Hexagonal BaZnOTe from first principles

BaZnOTe was derived from SrZnOTe (P63mc; itself a constructed crystal) by replacing Sr by Ba.

The geometry is from r2SCAN (VASP, 520 eV cutoff) under symmetry constraints. Single-point runs followed with G0W0@r2SCAN (VASP).

Computing times, on virtual CPUs of a shared Intel Xeon server
Method | k-points | One run
r2SCAN (VASP) | 7×7×2 | 5.3 min on 2 CPUs
MS0 (VASP) | 7×7×2 | 4.9 min on 2 CPUs
SCAN (VASP) | 7×7×2 | 4.9 min on 4 CPUs
HSE06 (VASP) | 4×4×1 | 3.8 min on 2 CPUs
DD-RSH-CAM (VASP) | 4×4×1 | 4.7 min on 2 CPUs
G0W0@r2SCAN (VASP) | 4×4×1 | 7.7 min on 16 CPUs
evGW0@r2SCAN (VASP) | 3×3×1 | 12 min on 16 CPUs
One run is the wall time to compute the 8-atom cell from scratch, at fixed geometry with those k-points, plus any analysis of its bands, orbitals and charges, which differs between methods. One run of DD-RSH-CAM (VASP) leaves out the run for its permittivity.

The G0W0@r2SCAN gap is rough, as its basis and k-mesh aren't fully converged. Spin-orbit coupling is left out of the properties listed below, though the crystal holds Te. For the thermal conductivity, force constants were fitted to randomly displaced supercells, with k-meshes of their own, for the phonons' Boltzmann equation with three-phonon, four-phonon and isotope scattering. The crystal is perfect, ordered and at its 0 K volume, and conduction and scattering by electrons are left out. With r2SCAN or PBEsol, half of about 90 measured crystals came within a fifth and nine in ten within a factor of 2, not counting the softest and most anharmonic, for which no value is given. Where no program gave Born charges under r2SCAN, PBEsol's were used, which in eleven tests changed a value by up to 4%. A random alloy can conduct several times less than an ordered one, and tens of times less if its masses differ widely. A learned potential lacks long-range dipole forces, and is typically 10 to 25% from DFT.

The crystal is hexagonal (P63mc). Its primitive cell in extended XYZ format, in Å:
8
Lattice="4.3195 0 0 -2.1597 3.7408 0 0 0 12.83" pbc="T T T"
O 0 0 0.672
O 0 0 7.087
Zn 0 0 2.573
Zn 0 0 8.988
Ba 0 2.494 12.804
Ba 2.16 1.247 6.389
Te 0 2.494 3.61
Te 2.16 1.247 10.025

At 0 K, PBEsol in the program VASP finds no imaginary vibration at the zone centre.

Method | Band gap (eV) | Formation energy (eV/atom) | Volume per atom (Å³) | Mean lattice thermal conductivity at 300 K (W/(m K))
r2SCAN | 2.52 | −1.862 | 25.91 | 4.47
G0W0@r2SCAN | 3.35 | n/a | n/a | n/a

In r2SCAN the gap is direct; the valence edge is mainly Te p; the conduction edge is mainly Zn s and Te s. The self-consistent evGW0@r2SCAN in the program VASP gives a band gap of 3.47 eV.